Relaxed point defects in W8S16Ge2Se13 (P-1)

Each is one defect in a periodic cell, named by the atoms that it adds and removes. Nearby atoms may have rearranged, and its site needn't be the most stable one. Unless it was free, the lattice is the bulk crystal's, which may come from another functional.

One W vacancy (Ge6S48Se39W23), relaxed in r2SCAN+rVV10:
116
Lattice="-9.4477 -5.4568 -0.8428 0.0631 -10.9526 -0.456 -2.2134 -4.4955 24.4466" pbc="T T T"
Ge -9.233 -12.837 -1.107
Ge -9.26 -9.186 -0.954
Se -6.084 -11.017 -0.815
Se -9.278 -5.532 -0.81
Ge -6.109 -7.369 -0.685
Ge -2.94 -9.203 -0.55
Ge -6.13 -3.715 -0.506
Se -2.962 -5.546 -0.397
Ge -2.98 -1.897 -0.247
Se -7.274 -12.96 0.544
Se -7.276 -9.181 0.686
Se -4.002 -11.099 0.818
Se -7.2 -5.619 0.842
Se -4.15 -7.495 0.949
Se -0.95 -9.198 1.092
Se -4.141 -3.724 1.121
Se -0.882 -5.628 1.252
Se -1.021 -2.02 1.387
S -8.231 -15.661 3.741
S -9.819 -12.955 3.744
S -9.773 -7.508 3.946
S -8.195 -10.265 3.991
S -3.39 -13.003 4.078
S -6.6 -12.905 4.13
S -5.086 -10.069 4.066
S -6.676 -7.417 4.155
S -1.972 -10.245 4.321
S -3.526 -7.397 4.362
S -5.148 -4.652 4.44
S -1.92 -4.753 4.584
W -9.954 -14.856 5.203
W -6.817 -14.815 5.51
W -8.356 -12.17 5.49
W -9.895 -9.383 5.45
W -6.735 -9.312 5.647
W -8.373 -6.616 5.657
W -2 -12.185 5.767
W -3.677 -9.325 5.776
W -5.213 -6.58 5.87
W -2.052 -6.632 6.073
W -3.581 -3.873 6.091
S -8.509 -15.849 6.851
S -10.084 -13.12 6.863
S -8.402 -10.361 7.078
S -10.043 -7.617 7.069
S -7.023 -13.185 7.213
S -3.688 -13.1 7.187
S -5.32 -10.356 7.165
S -6.888 -7.561 7.283
S -2.222 -10.404 7.391
S -3.746 -7.604 7.48
S -5.309 -4.822 7.518
S -2.13 -4.888 7.709
Se -7.039 -15.591 10.15
Se -8.741 -13.94 10.084
Se -5.227 -12.039 10.337
Se -10.236 -9.81 10.316
Se -8.393 -6.58 10.38
Se -2.658 -13.92 10.553
Se -5.835 -8.518 10.589
Se -4.025 -10.049 10.667
Se -1.768 -6.451 10.787
Se -9.165 -17.866 12.098
Se -9.553 -14.301 12.275
Se -6.028 -12.472 12.507
Se -7.852 -10.952 12.457
Se -3.541 -14.447 12.672
Se -6.707 -8.926 12.738
Se -4.612 -5.581 12.76
Se -1.424 -10.769 12.868
Se -2.694 -6.978 12.885
S -9.518 -15.97 15.436
S -6.366 -15.968 15.632
S -7.96 -13.23 15.645
S -9.56 -10.485 15.659
S -4.798 -13.24 15.857
S -6.391 -10.502 15.87
S -7.989 -7.758 15.881
S -1.641 -13.243 16.052
S -3.241 -10.5 16.07
S -4.832 -7.764 16.076
S -1.67 -7.772 16.289
S -3.263 -5.032 16.298
W -8.036 -16.949 17.059
W -9.636 -14.21 17.069
W -6.478 -14.211 17.274
W -8.076 -11.47 17.281
W -9.671 -8.727 17.298
W -3.317 -14.224 17.478
W -4.91 -11.48 17.495
W -6.508 -8.741 17.503
W -1.755 -11.483 17.69
W -3.351 -8.741 17.708
W -4.947 -6.001 17.712
W -1.782 -6.01 17.924
S -9.723 -16.105 18.549
S -6.563 -16.098 18.756
S -8.168 -13.361 18.767
S -9.756 -10.614 18.78
S -5 -13.374 18.979
S -6.597 -10.636 18.983
S -8.192 -7.889 19.001
S -1.849 -13.373 19.176
S -3.435 -10.628 19.191
S -5.039 -7.891 19.2
S -1.872 -7.902 19.411
S -3.468 -5.166 19.413
Se -10.233 -19.034 21.834
Se -10.385 -15.43 21.984
Se -7.115 -17.347 22.116
Se -10.302 -11.863 22.128
Se -7.117 -13.576 22.259
Se -4.061 -15.441 22.384
Se -7.257 -9.956 22.412
Se -3.98 -11.882 22.542
Se -3.986 -8.097 22.694
